Relaxed structures: Ia-3 Sc2O3(110) on Fm-3m ZrO2(110)

1 cell of Sc2O3(110) on 4 of ZrO2(110), with [1-11] along [1-1-1]; the film is strained by +3.2% and +3.2% in the plane and −2.2% along its normal. The learned potential PET-MAD placed the film on the substrate, for up to three pairs of terminations. DFT then relaxed up to 6 Å on each side of the interface, with the rest of the substrate held and the rest of the film rigid, and the same atoms of each slab alone.

The interface (160 O, 48 Sc and 44 Zr atoms), relaxed in r2SCAN+rVV10:
252
Lattice="7.1852 5.0807 0 -7.1852 5.0807 0 0 0 51.84" pbc="T T F"
O -5.389 3.863 6.634
O -1.797 3.863 6.634
O 1.796 3.863 6.634
O 5.388 3.863 6.634
O -5.389 6.308 6.635
O -1.796 6.308 6.635
O 1.796 6.308 6.635
O 5.389 6.308 6.635
Zr -3.592 5.079 6.898
Zr 0.001 5.079 6.898
Zr 3.593 5.079 6.898
Zr 0.001 10.16 6.898
Zr -1.795 2.539 8.289
Zr 1.798 2.539 8.289
Zr -1.795 7.62 8.289
Zr 1.798 7.62 8.289
O 0.001 1.272 8.471
O -3.591 3.796 8.47
O 0.002 3.796 8.47
O 3.594 3.796 8.47
O -3.592 6.353 8.471
O 0.001 6.353 8.471
O 3.593 6.353 8.471
O 0.002 8.877 8.47
Zr 0 0 10.338
O -1.796 1.271 10.265
O 1.797 1.271 10.265
O -5.389 3.819 10.265
O -1.796 3.819 10.265
O 1.797 3.819 10.265
O 5.389 3.819 10.265
Zr -3.593 5.081 10.338
Zr 0 5.081 10.338
Zr 3.592 5.081 10.338
O -1.796 6.352 10.265
O 1.797 6.352 10.265
O 0 1.27 12.053
Zr -1.796 2.54 12.053
Zr 1.796 2.54 12.053
O -3.593 3.811 12.053
O 0 3.811 12.053
O 3.593 3.811 12.053
O -3.593 6.351 12.053
O 0 6.351 12.053
O 3.593 6.351 12.053
Zr -1.796 7.621 12.053
Zr 1.796 7.621 12.053
O 0 8.891 12.053
Zr 0 0 13.85
O -1.796 1.27 13.85
O 1.796 1.27 13.85
O -5.389 3.811 13.85
O -1.796 3.811 13.85
O 1.796 3.811 13.85
O 5.389 3.811 13.85
Zr -3.593 5.081 13.85
Zr 0 5.081 13.85
Zr 3.593 5.081 13.85
O -1.796 6.351 13.85
O 1.796 6.351 13.85
O 0 1.27 15.646
Zr -1.796 2.54 15.646
Zr 1.796 2.54 15.646
O -3.593 3.811 15.646
O 0 3.811 15.646
O 3.593 3.811 15.646
O -3.593 6.351 15.646
O 0 6.351 15.646
O 3.593 6.351 15.646
Zr -1.796 7.621 15.646
Zr 1.796 7.621 15.646
O 0 8.891 15.646
Zr 0 0 17.442
O -1.796 1.27 17.442
O 1.796 1.27 17.442
O -5.389 3.811 17.442
O -1.796 3.811 17.442
O 1.796 3.811 17.442
O 5.389 3.811 17.442
Zr -3.593 5.081 17.442
Zr 0 5.081 17.442
Zr 3.593 5.081 17.442
O -1.796 6.351 17.442
O 1.796 6.351 17.442
O 0 1.27 19.239
Zr -1.796 2.54 19.239
Zr 1.796 2.54 19.239
O -3.593 3.811 19.239
O 0 3.811 19.239
O 3.593 3.811 19.239
O -3.593 6.351 19.239
O 0 6.351 19.239
O 3.593 6.351 19.239
Zr -1.796 7.621 19.239
Zr 1.796 7.621 19.239
O 0 8.891 19.239
O -1.815 3.655 21.007
Zr -0.036 5.024 20.982
Zr -3.568 5.077 21.028
O 1.686 6.184 21.023
Zr 0.038 10.129 21.012
O 1.868 3.645 21.062
Zr 3.582 5.088 21.07
O -5.422 6.217 21.065
O -1.764 6.21 21.055
O 5.511 6.192 21.077
O -1.921 8.73 21.069
O 1.86 8.76 21.057
O 3.594 6.645 22.48
O 0.032 3.974 22.769
O -3.611 6.518 22.801
Zr 1.805 7.567 22.811
O -0.099 9.054 22.774
Zr -1.755 2.494 22.861
Zr 1.792 2.591 22.897
O -3.41 3.974 22.883
Zr -1.85 7.695 22.894
O 3.509 4.012 22.998
O -0.073 6.529 23.003
O 0.09 1.425 23.057
O 1.96 6.215 24.537
O 5.147 6.175 24.51
O 1.751 8.789 24.456
Zr -3.564 4.994 24.576
Zr 0.001 5.179 24.587
Zr -0.022 10.101 24.648
O -1.734 8.777 24.7
O -1.503 3.648 24.76
O 1.543 3.699 24.844
Zr 3.551 4.816 24.94
O -5.182 6.197 24.882
O -1.931 6.227 24.865
Sc 1.822 7.579 26.247
Sc -2.003 2.347 26.25
O -3.663 3.833 26.296
O 0.147 8.797 26.317
O 3.639 3.31 26.445
O -0.175 1.296 26.467
Sc 1.719 2.393 26.471
O 0.163 6.084 26.538
Sc -1.548 7.573 26.528
O 3.559 6.092 26.672
O -1.674 3.412 27.987
O 1.484 3.866 27.97
Sc -6.894 4.907 27.976
O -5.078 6.154 28.089
Sc -3.565 4.628 28.193
Sc 3.566 4.562 28.166
O -2.115 6.163 28.168
Sc -0.273 4.988 28.331
O 1.791 8.491 28.294
O -1.583 8.937 28.28
O 3.707 6.161 29.503
O -0.186 1.038 29.594
Sc 1.5 2.456 29.607
O 0.156 6.535 29.731
Sc -1.784 2.43 29.843
Sc -1.8 7.492 29.792
O 3.406 3.397 29.907
Sc 2.073 7.475 30.046
O -3.394 3.798 30.098
O -0.12 3.773 30.142
O 1.853 1.415 31.344
Sc 3.857 4.965 31.28
O -2.066 6.062 31.346
O -1.483 8.843 31.445
Sc -0.007 0.224 31.516
Sc -0.005 5.344 31.515
O 1.47 8.837 31.584
O -1.858 1.413 31.685
Sc -3.869 4.964 31.748
O 2.054 6.062 31.683
O 0.109 3.76 32.907
O 3.414 3.808 32.968
Sc -2.078 7.481 32.98
O -3.439 3.395 33.143
Sc 1.79 2.42 33.216
Sc 1.793 7.5 33.218
O -0.167 6.526 33.293
O 0.166 1.033 33.464
Sc -1.525 2.442 33.454
O -3.714 6.161 33.526
Sc 0.266 4.957 34.684
O -1.747 8.509 34.749
O 1.528 8.942 34.749
O 2.113 6.165 34.85
Sc -3.599 4.58 34.919
Sc 3.588 4.616 34.919
O 5.065 6.159 34.989
O 1.731 3.427 35.089
O -1.539 3.861 35.087
Sc 6.908 4.96 35.153
O -3.481 6.165 36.311
O -0.179 6.108 36.374
Sc 1.516 7.523 36.383
O 0.159 1.447 36.545
Sc -1.801 2.423 36.621
Sc -1.8 7.501 36.62
O -3.765 3.397 36.697
Sc 2.068 2.4 36.859
O 3.762 3.815 36.867
O -0.123 8.839 36.929
Sc -3.328 4.965 38.088
O 5.12 6.062 38.154
O 1.853 6.496 38.152
Sc -0.005 0.263 38.322
O -1.483 3.762 38.253
Sc -0.007 5.305 38.323
O 1.47 3.757 38.392
O -5.132 6.062 38.491
O -1.858 6.493 38.492
Sc 3.317 4.964 38.556
O 0.109 8.84 39.714
Sc -2.078 2.4 39.788
O -3.772 3.808 39.776
Sc 1.793 2.42 40.026
O 3.747 3.395 39.951
Sc 1.79 7.5 40.024
O -0.167 1.446 40.101
O 0.166 6.113 40.272
O 3.471 6.161 40.334
Sc -1.525 7.522 40.261
O -1.708 3.462 41.53
O 1.506 3.875 41.538
Sc -6.92 4.943 41.462
O -5.049 6.171 41.648
Sc -3.595 4.633 41.665
Sc 3.611 4.575 41.694
O -2.134 6.165 41.768
Sc -0.313 4.973 41.891
O 1.73 8.502 41.892
O -1.547 8.946 41.861
O -0.182 1.112 43.067
O 3.763 6.213 43.09
Sc 1.542 2.495 43.178
O 0.116 6.586 43.326
Sc -1.784 2.466 43.463
O 3.411 3.431 43.474
Sc -1.874 7.553 43.527
O -3.415 3.851 43.611
Sc 2.038 7.528 43.743
O -0.102 3.816 43.79
Sc 3.939 5.13 44.768
O -1.487 9.006 44.831
Sc -0.052 0.242 44.885
O 1.836 1.425 44.881
Sc 0.006 5.438 44.913
Sc -3.976 5.135 45.038
O -2.037 5.973 45.004
O 1.54 8.97 45.06
O -1.764 1.44 45.222
O 1.993 5.837 45.158

The strained slab of Ia-3 Sc2O3(110) alone (72 O and 48 Sc atoms), relaxed in r2SCAN+rVV10:
120
Lattice="7.1852 5.0807 0 -7.1852 5.0807 0 0 0 33.6" pbc="T T F"
O 0.157 8.78 7.273
O -3.685 3.725 7.353
Sc -2.184 2.357 7.548
O 3.746 3.023 7.537
O -0.155 1.636 7.561
Sc 1.815 2.426 7.71
Sc 1.756 7.588 7.695
O 3.541 6.167 7.84
O 0.202 6.222 7.883
Sc -1.432 7.597 7.855
Sc -6.965 5.043 8.829
O 1.543 3.86 9.021
O -1.739 3.449 9.127
Sc 3.602 4.557 9.106
O -5.095 6.17 9.128
Sc -3.566 4.628 9.209
O -2.102 6.16 9.344
Sc -0.27 5.04 9.437
O 1.741 8.573 9.434
O -1.531 8.968 9.358
O 3.722 6.158 10.601
O -0.181 1.05 10.661
Sc 1.494 2.463 10.73
O 0.165 6.554 10.868
Sc -1.816 7.507 10.938
Sc -1.795 2.42 10.962
O 3.427 3.401 10.974
O -3.41 3.807 11.188
O -0.076 3.772 11.232
Sc 2.082 7.486 11.169
O 1.859 1.415 12.439
Sc 3.862 4.965 12.375
O -2.06 6.062 12.441
O -1.477 8.843 12.54
Sc -0.002 0.224 12.61
Sc 0.001 5.344 12.61
O 1.475 8.838 12.679
O -1.853 1.413 12.78
Sc -3.863 4.964 12.843
O 2.059 6.063 12.778
O 0.114 3.76 14.002
O 3.419 3.809 14.063
Sc -2.073 7.481 14.075
O -3.433 3.396 14.238
Sc 1.796 2.42 14.311
Sc 1.799 7.501 14.313
O -0.162 6.527 14.388
Sc -1.52 2.442 14.549
O 0.172 1.033 14.559
O -3.709 6.162 14.621
Sc 0.271 4.957 15.779
O -1.742 8.509 15.844
O 1.533 8.943 15.844
O 2.119 6.165 15.945
Sc -3.593 4.58 16.014
Sc 3.594 4.616 16.014
O 5.071 6.16 16.083
O 1.736 3.427 16.184
O -1.534 3.861 16.182
Sc 6.913 4.961 16.248
O -3.475 6.165 17.406
O -0.173 6.109 17.468
Sc 1.522 7.523 17.478
O 0.164 1.448 17.64
Sc -1.795 2.424 17.716
Sc -1.794 7.502 17.715
O -3.759 3.397 17.792
Sc 2.074 2.4 17.953
O 3.768 3.815 17.962
O -0.117 8.839 18.024
Sc -3.323 4.965 19.183
O 5.125 6.062 19.248
O 1.859 6.496 19.247
O -1.477 3.763 19.348
Sc 0.001 0.263 19.417
Sc -0.002 5.305 19.418
O 1.475 3.757 19.486
O -5.126 6.063 19.586
O -1.853 6.494 19.587
Sc 3.322 4.964 19.65
O 0.114 8.841 20.809
Sc -2.073 2.401 20.883
O -3.766 3.809 20.871
O 3.752 3.396 21.045
Sc 1.798 2.42 21.12
Sc 1.795 7.501 21.119
O -0.161 1.446 21.196
O 0.172 6.114 21.366
O 3.476 6.162 21.429
Sc -1.52 7.523 21.356
O -1.702 3.462 22.625
O 1.511 3.875 22.632
Sc -6.914 4.944 22.557
O -5.043 6.171 22.743
Sc -3.59 4.633 22.76
Sc 3.616 4.576 22.788
O -2.129 6.165 22.863
Sc -0.307 4.973 22.985
O 1.736 8.502 22.987
O -1.541 8.946 22.956
O -0.176 1.112 24.162
O 3.768 6.213 24.185
Sc 1.547 2.495 24.272
O 0.122 6.586 24.421
Sc -1.779 2.466 24.558
O 3.417 3.431 24.568
Sc -1.869 7.554 24.622
O -3.41 3.852 24.705
Sc 2.043 7.528 24.838
O -0.096 3.816 24.885
Sc 3.944 5.13 25.863
O -1.481 9.006 25.926
Sc -0.046 0.243 25.98
O 1.841 1.425 25.976
Sc 0.012 5.439 26.008
Sc -3.971 5.135 26.133
O -2.032 5.974 26.099
O 1.545 8.971 26.155
O -1.759 1.44 26.317
O 1.998 5.837 26.253

The interface (160 O, 48 Sc and 44 Zr atoms), relaxed in r2SCAN+rVV10:
252
Lattice="7.1852 5.0807 0 -7.1852 5.0807 0 0 0 51.84" pbc="T T F"
O -5.389 3.863 6.585
O -1.797 3.863 6.585
O 1.796 3.863 6.585
O 5.388 3.863 6.585
O -5.389 6.308 6.586
O -1.796 6.308 6.586
O 1.796 6.308 6.586
O 5.389 6.308 6.586
Zr -3.592 5.079 6.849
Zr 0.001 5.079 6.849
Zr 3.593 5.079 6.849
Zr 0.001 10.16 6.849
Zr -1.795 2.539 8.24
Zr 1.798 2.539 8.24
Zr -1.795 7.62 8.24
Zr 1.798 7.62 8.24
O 0.001 1.272 8.422
O -3.591 3.796 8.421
O 0.002 3.796 8.421
O 3.594 3.796 8.421
O -3.592 6.353 8.422
O 0.001 6.353 8.422
O 3.593 6.353 8.422
O 0.002 8.877 8.421
O -1.796 1.271 10.216
O 1.797 1.271 10.216
O -5.389 3.819 10.216
O -1.796 3.819 10.216
O 1.797 3.819 10.216
O 5.389 3.819 10.216
O -1.796 6.352 10.216
O 1.797 6.352 10.216
Zr 0 0 10.289
Zr -3.593 5.081 10.289
Zr 0 5.081 10.289
Zr 3.592 5.081 10.289
O 0 1.27 12.005
Zr -1.796 2.54 12.005
Zr 1.796 2.54 12.005
O -3.593 3.811 12.005
O 0 3.811 12.005
O 3.593 3.811 12.005
O -3.593 6.351 12.005
O 0 6.351 12.005
O 3.593 6.351 12.005
Zr -1.796 7.621 12.005
Zr 1.796 7.621 12.005
O 0 8.891 12.005
Zr 0 0 13.801
O -1.796 1.27 13.801
O 1.796 1.27 13.801
O -5.389 3.811 13.801
O -1.796 3.811 13.801
O 1.796 3.811 13.801
O 5.389 3.811 13.801
Zr -3.593 5.081 13.801
Zr 0 5.081 13.801
Zr 3.593 5.081 13.801
O -1.796 6.351 13.801
O 1.796 6.351 13.801
O 0 1.27 15.597
Zr -1.796 2.54 15.597
Zr 1.796 2.54 15.597
O -3.593 3.811 15.597
O 0 3.811 15.597
O 3.593 3.811 15.597
O -3.593 6.351 15.597
O 0 6.351 15.597
O 3.593 6.351 15.597
Zr -1.796 7.621 15.597
Zr 1.796 7.621 15.597
O 0 8.891 15.597
Zr 0 0 17.394
O -1.796 1.27 17.394
O 1.796 1.27 17.394
O -5.389 3.811 17.394
O -1.796 3.811 17.394
O 1.796 3.811 17.394
O 5.389 3.811 17.394
Zr -3.593 5.081 17.394
Zr 0 5.081 17.394
Zr 3.593 5.081 17.394
O -1.796 6.351 17.394
O 1.796 6.351 17.394
O 0 1.27 19.19
Zr -1.796 2.54 19.19
Zr 1.796 2.54 19.19
O -3.593 3.811 19.19
O 0 3.811 19.19
O 3.593 3.811 19.19
O -3.593 6.351 19.19
O 0 6.351 19.19
O 3.593 6.351 19.19
Zr -1.796 7.621 19.19
Zr 1.796 7.621 19.19
O 0 8.891 19.19
Zr -3.604 5.065 20.939
O -5.399 6.217 20.911
O 1.803 6.222 20.937
O -1.78 8.781 20.944
Zr -0.003 10.13 20.947
O -1.804 3.705 20.95
Zr 0 5.085 21.001
Zr 3.607 5.08 21.011
O 5.377 6.252 21.024
O 1.777 8.762 21.023
O 1.808 3.708 21.061
O -1.782 6.249 21.054
O 0.022 1.369 22.739
O -3.583 3.909 22.735
O -3.667 6.481 22.731
Zr -1.859 2.545 22.791
Zr 1.754 2.539 22.786
O -0.159 3.918 22.843
O 0.114 6.449 22.797
O 3.525 6.459 22.786
Zr -1.746 7.622 22.825
O -0.042 8.986 22.791
O 3.817 3.947 22.868
Zr 1.817 7.606 22.858
O 1.83 3.679 24.445
Zr -3.598 5.164 24.407
O -1.805 6.191 24.353
O 5.407 6.23 24.441
Zr -0.03 0.047 24.472
O -5.433 6.238 24.535
Zr 0.02 5.067 24.617
O -2.014 3.699 24.747
Zr 3.623 4.973 24.701
O 1.846 6.123 24.673
O 1.803 8.742 24.73
O -1.625 8.786 24.866
Sc -1.608 2.442 26.243
Sc 1.791 2.32 26.266
O -3.559 6.072 26.285
O -0.161 6.55 26.285
O -0.047 1.006 26.446
O 0.184 3.799 26.381
Sc 1.802 7.291 26.379
O 3.357 3.736 26.47
O 3.786 6.447 26.47
Sc -2.016 7.547 26.498
O -5.277 3.794 27.712
O -2.052 3.679 27.851
Sc -0.28 5.141 27.883
O 5.588 4.122 27.963
Sc -3.629 5.132 28.118
Sc 3.621 5.072 28.059
O 1.659 6.077 28.164
O 1.935 1.45 28.286
Sc -6.91 5.089 28.272
O -1.912 6.437 28.361
Sc 2.063 7.638 29.525
O 3.337 3.66 29.582
O 0.054 4.083 29.597
O 3.932 6.432 29.683
Sc -1.787 8.037 29.73
O -0.339 1.356 29.808
Sc -1.813 2.89 29.773
O 0.28 8.754 29.907
Sc 1.519 2.564 29.974
O -3.691 4.081 29.951
O -1.68 6.445 31.13
Sc 3.318 5.085 31.204
O 1.624 6.494 31.192
Sc 0.004 0.024 31.441
Sc 0.001 5.105 31.44
O -5.228 6.08 31.366
O 5.229 4.131 31.517
O -1.623 3.718 31.687
O 1.682 3.765 31.75
Sc -3.315 5.127 31.677
Sc -1.523 7.642 32.907
O -0.262 1.466 32.973
O 3.649 6.113 32.972
Sc 1.797 2.184 33.142
Sc 1.799 7.301 33.142
O 0.324 8.85 33.074
O -3.909 3.764 33.212
O -0.058 6.112 33.313
O -3.328 6.546 33.311
Sc -2.067 2.565 33.377
O 1.915 3.77 34.535
O 5.217 3.713 34.597
Sc 6.912 5.127 34.607
O -1.631 4.132 34.769
Sc -3.59 5.108 34.845
Sc 3.596 5.106 34.844
O -5.554 6.082 34.921
Sc 0.279 5.085 35.082
O 1.973 6.5 35.091
O -1.912 1.363 35.153
Sc 2.067 2.569 36.312
O -3.855 3.666 36.377
O 0.064 9.181 36.375
Sc -1.794 2.948 36.546
O -3.272 6.447 36.477
Sc -1.797 7.99 36.547
O -0.319 6.442 36.615
O 0.264 3.667 36.714
O 3.538 4.098 36.716
Sc 1.527 7.649 36.779
O -1.68 1.364 37.938
O 1.624 1.413 37.999
Sc -3.868 5.085 38.011
Sc 0.001 0.024 38.247
Sc 0.004 5.105 38.249
O 1.957 6.08 38.174
O -1.956 4.131 38.324
Sc 3.871 5.127 38.485
O -1.623 8.799 38.495
O 1.682 8.846 38.557
Sc -1.523 2.561 39.715
O -3.536 6.113 39.78
O -0.262 6.547 39.781
O 0.324 3.769 39.881
Sc 1.797 7.265 39.95
Sc 1.799 2.22 39.95
O 3.276 3.764 40.02
O -0.058 1.031 40.12
O 3.857 6.546 40.118
Sc -2.067 7.645 40.184
O 1.871 8.835 41.325
O -1.978 3.721 41.37
Sc -0.287 5.125 41.386
O 5.559 4.125 41.582
Sc -3.594 5.105 41.594
Sc 3.615 5.102 41.617
O 1.63 6.058 41.692
Sc -6.88 5.057 41.82
O -5.207 6.473 41.899
O -1.924 6.449 41.959
O 0.065 4.031 43.117
Sc 2.065 7.563 43.123
O 3.331 3.638 43.198
O 3.901 6.446 43.212
Sc -1.82 2.895 43.344
O -0.29 1.353 43.433
O -3.658 4.077 43.431
Sc -1.807 8.045 43.456
O 0.254 8.741 43.536
Sc 1.583 2.482 43.73
Sc 3.232 5.009 44.705
O -1.736 6.441 44.73
O 1.604 6.393 44.69
Sc -0.017 0.013 44.847
Sc 0.043 5.024 44.847
O 5.237 4.49 45.028
Sc -3.204 5.17 45.005
O -5.23 5.89 45.008
O -1.703 3.796 45.193
O 1.646 3.83 45.278

The strained slab of Ia-3 Sc2O3(110) alone (72 O and 48 Sc atoms), relaxed in r2SCAN+rVV10:
120
Lattice="7.1852 5.0807 0 -7.1852 5.0807 0 0 0 33.6" pbc="T T F"
O -3.627 6.088 7.28
O -0.201 6.781 7.348
O 0.251 3.639 7.442
Sc -1.411 2.399 7.466
O 3.834 6.643 7.51
O -0.036 1.028 7.622
Sc 1.848 2.197 7.609
Sc 1.789 7.173 7.596
O 3.279 3.598 7.682
Sc -2.142 7.489 7.74
O 1.9 8.796 8.714
Sc -0.245 5.086 8.765
O -1.972 3.685 8.893
O 5.566 4.099 9.03
Sc -3.607 5.067 9.046
Sc 3.669 5.06 8.978
O 1.675 6.027 9.182
Sc -6.93 5.032 9.326
O -5.205 6.42 9.437
O -1.973 6.399 9.414
O 3.341 3.664 10.641
O 0.069 4.11 10.612
Sc 2.106 7.636 10.61
O 3.93 6.444 10.732
Sc -1.795 2.894 10.832
Sc -1.816 8.032 10.809
O -0.343 1.353 10.853
Sc 1.531 2.584 11.038
O -3.683 4.07 10.974
O 0.288 8.733 10.966
Sc 3.321 5.086 12.243
O -1.677 6.446 12.17
O 1.628 6.494 12.231
O -5.224 6.081 12.406
Sc 0.007 0.025 12.481
Sc 0.004 5.106 12.479
O 5.233 4.131 12.556
O -1.619 3.719 12.727
Sc -3.311 5.127 12.717
O 1.685 3.766 12.789
Sc -1.52 7.643 13.947
O -0.258 1.467 14.012
O 3.652 6.114 14.012
O 0.327 8.851 14.113
Sc 1.801 2.185 14.182
Sc 1.803 7.301 14.182
O -3.905 3.764 14.251
Sc -2.063 2.565 14.416
O -0.055 6.113 14.352
O -3.325 6.547 14.35
O 5.221 3.713 15.636
O 1.919 3.77 15.574
Sc 6.916 5.128 15.646
O -1.627 4.133 15.808
Sc -3.586 5.109 15.884
Sc 3.6 5.106 15.883
O -5.55 6.083 15.96
Sc 0.283 5.086 16.121
O 1.977 6.501 16.13
O -1.908 1.363 16.192
Sc 2.071 2.57 17.351
O -3.851 3.667 17.416
O 0.067 9.181 17.415
O -3.268 6.448 17.516
Sc -1.791 2.949 17.585
Sc -1.793 7.991 17.586
O -0.316 6.443 17.654
O 0.268 3.667 17.754
O 3.541 4.098 17.755
Sc 1.531 7.65 17.818
O -1.677 1.365 18.977
O 1.628 1.414 19.039
Sc -3.864 5.086 19.051
O 1.961 6.081 19.213
Sc 0.004 0.025 19.287
Sc 0.007 5.105 19.288
O -1.953 4.131 19.364
Sc 3.874 5.127 19.524
O -1.619 8.799 19.535
O 1.685 8.847 19.597
Sc -1.52 2.562 20.754
O -3.533 6.114 20.819
O -0.258 6.547 20.82
O 0.327 3.77 20.921
Sc 1.803 2.221 20.99
Sc 1.801 7.266 20.989
O 3.28 3.764 21.059
O -0.055 1.032 21.16
O 3.861 6.547 21.158
Sc -2.063 7.646 21.224
O -1.974 3.722 22.41
O -5.31 3.755 22.364
Sc -0.283 5.126 22.425
O 5.562 4.126 22.621
Sc -3.59 5.106 22.634
Sc 3.619 5.103 22.657
O 1.633 6.058 22.731
Sc -6.876 5.058 22.86
O -5.203 6.474 22.938
O -1.92 6.449 22.999
O 3.335 3.639 24.238
O 0.068 4.032 24.156
Sc 2.068 7.564 24.162
O 3.905 6.447 24.252
Sc -1.816 2.896 24.384
O -0.286 1.353 24.472
O -3.654 4.077 24.47
Sc -1.804 8.046 24.495
O 0.258 8.742 24.575
Sc 1.586 2.482 24.769
Sc 3.236 5.009 25.744
O 1.608 6.394 25.729
O -1.732 6.442 25.77
Sc -0.013 0.013 25.887
Sc 0.046 5.025 25.887
Sc -3.2 5.17 26.045
O -5.226 5.891 26.048
O 5.241 4.49 26.067
O -1.699 3.796 26.232
O 1.65 3.831 26.317
